Relaxed structures from a DFT study of Li on Ga's site next to Sn on Ga's site in GaN (P63mc)

They can include metastable forms, forms that only their symmetry keeps from distorting, and reference structures, such as a clean host or a free molecule. Many lattices were held, and may come from another functional. Learned potentials proposed many of the starting structures, and made any amorphous part.

A supercell with the defect (34 Ga, 1 Li, 36 N and 1 Sn atoms, net moment 1 μB), relaxed in HSE06:
72
Lattice="-7.9599 2.7574 5.1846 7.9599 -2.7574 5.1846 4.7759 8.2721 5.1846" pbc="T T T"
N -0.004 1.844 1.954
Ga -1.582 0.914 2.588
Ga 1.588 0.947 2.61
N 6.376 -1.836 4.545
N -1.575 0.912 4.531
N 4.783 0.917 4.533
N -0.001 3.685 4.535
N 3.169 3.674 4.536
N 1.589 0.917 4.555
N -3.179 3.671 4.558
Ga 3.176 1.826 5.126
Ga 4.785 -0.918 5.175
Ga -3.131 1.832 5.199
Ga 0 1.847 5.223
Ga 6.361 1.844 5.177
Ga -1.583 4.599 5.194
Ga 1.58 4.592 5.183
Ga 4.752 4.564 5.185
Ga 3.138 7.364 5.18
N 4.79 -0.928 7.129
N -3.202 1.832 7.141
N 6.367 1.841 7.134
N -0.067 1.894 7.108
N 3.388 1.948 7.059
N -1.601 4.62 7.139
N 1.589 4.597 7.135
N 4.777 4.604 7.136
N 7.953 4.593 7.137
N 0.011 7.326 7.133
N 3.185 7.348 7.132
N -4.772 4.597 7.151
N 6.365 7.346 7.198
Ga 0.001 9.18 7.717
Ga -1.558 0.94 7.763
Li 1.45 0.878 7.773
Ga 4.815 0.876 7.806
Ga 7.964 0.92 7.779
Ga -3.173 3.676 7.763
Ga -0.01 3.656 7.765
Ga 3.168 3.723 7.8
Ga 6.364 3.676 7.779
Ga 9.555 3.678 7.773
Ga -4.78 6.437 7.768
Ga -1.598 6.443 7.771
Ga 1.59 6.427 7.774
Ga 4.756 6.431 7.808
Ga 7.979 6.421 7.808
N 1.606 1.038 9.747
N -0.009 3.707 9.728
N 3.191 3.698 9.734
N 6.361 3.679 9.726
N 9.537 3.673 9.724
N -1.6 6.448 9.732
N 1.602 6.428 9.726
N 4.777 6.441 9.74
N 7.965 6.433 9.743
N 0.08 9.146 9.699
N -3.259 9.153 9.697
Sn -1.586 10.154 10.31
Ga 0 1.876 10.354
Ga 3.196 1.868 10.374
Ga 1.588 4.596 10.369
Ga 4.781 4.605 10.375
Ga 7.95 4.591 10.37
Ga 0.015 7.315 10.372
Ga 3.185 7.359 10.37
Ga 6.371 7.356 10.425
N 1.587 4.599 12.319
N 4.761 4.584 12.319
N 6.38 7.284 12.334
N 3.171 7.359 12.317
Ga 4.778 6.439 12.899

A supercell with the defect (34 Ga, 1 Li, 36 N and 1 Sn atoms, net moment 1 μB), relaxed in PBEsol:
72
Lattice="-7.9599 2.7574 5.1846 7.9599 -2.7574 5.1846 4.7759 8.2721 5.1846" pbc="T T T"
N -0.002 1.846 1.955
Ga -1.585 0.923 2.589
Ga 1.593 0.948 2.614
N 6.377 -1.836 4.546
N -1.57 0.914 4.532
N 4.782 0.918 4.532
N 0 3.687 4.534
N 3.168 3.673 4.534
N 1.596 0.919 4.552
N -3.18 3.674 4.55
Ga 4.785 -0.913 5.18
Ga -3.127 1.842 5.193
Ga 3.184 1.833 5.195
Ga 6.357 1.845 5.185
Ga 0.01 1.85 5.21
Ga -1.588 4.599 5.188
Ga 1.584 4.593 5.186
Ga 4.749 4.56 5.192
Ga 3.138 7.363 5.187
N 4.79 -0.922 7.129
N -3.19 1.832 7.139
N 6.368 1.84 7.136
N -0.081 1.905 7.1
N 3.29 1.899 7.089
N -4.769 4.595 7.143
N -1.6 4.619 7.136
N 1.595 4.596 7.135
N 4.776 4.61 7.138
N 7.954 4.592 7.137
N 0.015 7.323 7.133
N 3.187 7.353 7.135
N 6.371 7.345 7.206
Li 1.557 0.916 7.743
Ga 0.005 9.179 7.716
Ga -1.557 0.927 7.776
Ga 4.756 0.911 7.781
Ga 7.957 0.923 7.779
Ga -3.176 3.678 7.77
Ga -0.004 3.671 7.768
Ga 3.17 3.661 7.777
Ga 6.357 3.673 7.778
Ga 9.553 3.673 7.775
Ga -4.783 6.431 7.775
Ga -1.597 6.445 7.773
Ga 1.597 6.422 7.776
Ga 4.755 6.428 7.809
Ga 7.982 6.418 7.809
N 1.597 1.048 9.732
N -0.009 3.71 9.726
N 3.193 3.699 9.726
N 6.362 3.68 9.725
N 9.536 3.674 9.724
N -1.599 6.448 9.731
N 1.605 6.429 9.727
N 4.78 6.443 9.743
N 7.967 6.433 9.743
N -3.268 9.147 9.694
N 0.091 9.142 9.694
Sn -1.587 10.158 10.306
Ga 0 1.878 10.359
Ga 3.195 1.87 10.365
Ga 1.595 4.594 10.366
Ga 4.779 4.603 10.372
Ga 7.95 4.591 10.372
Ga 0.015 7.315 10.373
Ga 3.187 7.359 10.371
Ga 6.375 7.36 10.426
N 1.589 4.597 12.315
N 4.761 4.582 12.317
N 6.377 7.279 12.335
N 3.172 7.357 12.317
Ga 4.776 6.436 12.904

A supercell with the defect (34 Ga, 1 Li, 36 N and 1 Sn atoms, net moment 1 μB), relaxed in RPBE:
72
Lattice="-7.9599 2.7574 5.1846 7.9599 -2.7574 5.1846 4.7759 8.2721 5.1846" pbc="T T T"
N -0.001 1.844 1.951
Ga -1.583 0.923 2.589
Ga 1.593 0.946 2.611
N 6.378 -1.837 4.546
N -1.567 0.915 4.533
N 1.595 0.918 4.549
N 4.779 0.919 4.534
N -0.001 3.684 4.534
N 3.167 3.671 4.535
N -3.182 3.673 4.551
Ga 4.786 -0.913 5.179
Ga -3.126 1.841 5.195
Ga 0.015 1.848 5.214
Ga 3.178 1.831 5.197
Ga 6.355 1.846 5.185
Ga -1.589 4.597 5.188
Ga 1.583 4.593 5.186
Ga 4.748 4.56 5.193
Ga 3.138 7.364 5.187
N 4.791 -0.923 7.129
N -3.184 1.83 7.141
N 6.361 1.838 7.137
N -0.055 1.892 7.108
N 3.264 1.886 7.098
N -4.769 4.594 7.14
N -1.598 4.615 7.137
N 1.594 4.598 7.135
N 4.772 4.606 7.139
N 7.953 4.592 7.138
N 0.013 7.326 7.134
N 3.188 7.353 7.136
N 6.372 7.344 7.198
Li 1.562 0.918 7.741
Ga 0.003 9.183 7.716
Ga -1.549 0.925 7.776
Ga 4.748 0.908 7.782
Ga 7.954 0.921 7.778
Ga -3.177 3.678 7.77
Ga -0.001 3.666 7.768
Ga 3.165 3.658 7.778
Ga 6.355 3.672 7.779
Ga 9.552 3.673 7.775
Ga -4.783 6.431 7.774
Ga -1.596 6.444 7.773
Ga 1.597 6.424 7.776
Ga 4.757 6.427 7.808
Ga 7.982 6.419 7.808
N 1.598 1.05 9.706
N -0.011 3.712 9.727
N 3.193 3.701 9.727
N 6.362 3.679 9.726
N 9.536 3.675 9.724
N -1.599 6.449 9.732
N 1.605 6.43 9.727
N 4.784 6.445 9.744
N 7.965 6.435 9.744
N -3.268 9.147 9.694
N 0.092 9.143 9.695
Sn -1.587 10.163 10.297
Ga 0.003 1.878 10.355
Ga 3.193 1.87 10.362
Ga 1.594 4.595 10.366
Ga 4.779 4.604 10.372
Ga 7.949 4.592 10.372
Ga 0.014 7.316 10.374
Ga 3.188 7.359 10.37
Ga 6.376 7.364 10.433
N 1.587 4.596 12.316
N 4.762 4.583 12.319
N 6.378 7.306 12.347
N 3.172 7.357 12.317
Ga 4.78 6.439 12.903

A supercell with the defect (34 Ga, 1 Li, 36 N and 1 Sn atoms, net moment 1 μB), relaxed in r2SCAN:
72
Lattice="-7.9599 2.7574 5.1846 7.9599 -2.7574 5.1846 4.7759 8.2721 5.1846" pbc="T T T"
N -0.002 1.844 1.952
Ga -1.581 0.917 2.588
Ga 1.59 0.947 2.611
N 6.377 -1.836 4.544
N -1.572 0.912 4.53
N 4.78 0.917 4.534
N -0.002 3.684 4.534
N 3.167 3.671 4.538
N 1.589 0.916 4.553
N -3.179 3.671 4.556
Ga 4.786 -0.916 5.177
Ga -3.127 1.836 5.198
Ga 0.004 1.848 5.221
Ga 3.175 1.826 5.154
Ga 6.359 1.846 5.179
Ga -1.584 4.599 5.193
Ga 1.58 4.593 5.185
Ga 4.75 4.563 5.187
Ga 3.137 7.365 5.182
N 4.792 -0.927 7.128
N -3.197 1.832 7.141
N 6.365 1.841 7.134
N -0.059 1.893 7.109
N 3.346 1.926 7.073
N -4.771 4.597 7.148
N -1.6 4.619 7.139
N 1.589 4.597 7.135
N 4.774 4.603 7.137
N 7.952 4.593 7.137
N 0.011 7.326 7.133
N 3.185 7.35 7.132
N 6.365 7.346 7.2
Ga 0.004 9.179 7.718
Ga -1.554 0.936 7.767
Li 1.498 0.902 7.755
Ga 4.792 0.887 7.798
Ga 7.96 0.919 7.779
Ga -3.175 3.676 7.766
Ga -0.009 3.659 7.766
Ga 3.164 3.699 7.794
Ga 6.361 3.674 7.78
Ga 9.552 3.677 7.774
Ga -4.782 6.434 7.772
Ga -1.598 6.443 7.772
Ga 1.592 6.425 7.776
Ga 4.754 6.43 7.809
Ga 7.98 6.42 7.808
N 1.606 1.046 9.734
N -0.01 3.709 9.727
N 3.192 3.699 9.732
N 6.361 3.678 9.726
N 9.535 3.673 9.724
N -1.6 6.448 9.731
N 1.603 6.427 9.727
N 4.778 6.441 9.742
N 7.966 6.432 9.743
N 0.087 9.143 9.696
N -3.264 9.15 9.695
Sn -1.585 10.158 10.305
Ga 0.001 1.878 10.353
Ga 3.199 1.87 10.372
Ga 1.59 4.595 10.369
Ga 4.781 4.605 10.375
Ga 7.95 4.592 10.371
Ga 0.016 7.315 10.372
Ga 3.185 7.359 10.371
Ga 6.373 7.358 10.425
N 1.587 4.598 12.319
N 4.761 4.584 12.32
N 6.382 7.289 12.335
N 3.17 7.359 12.317
Ga 4.777 6.44 12.901
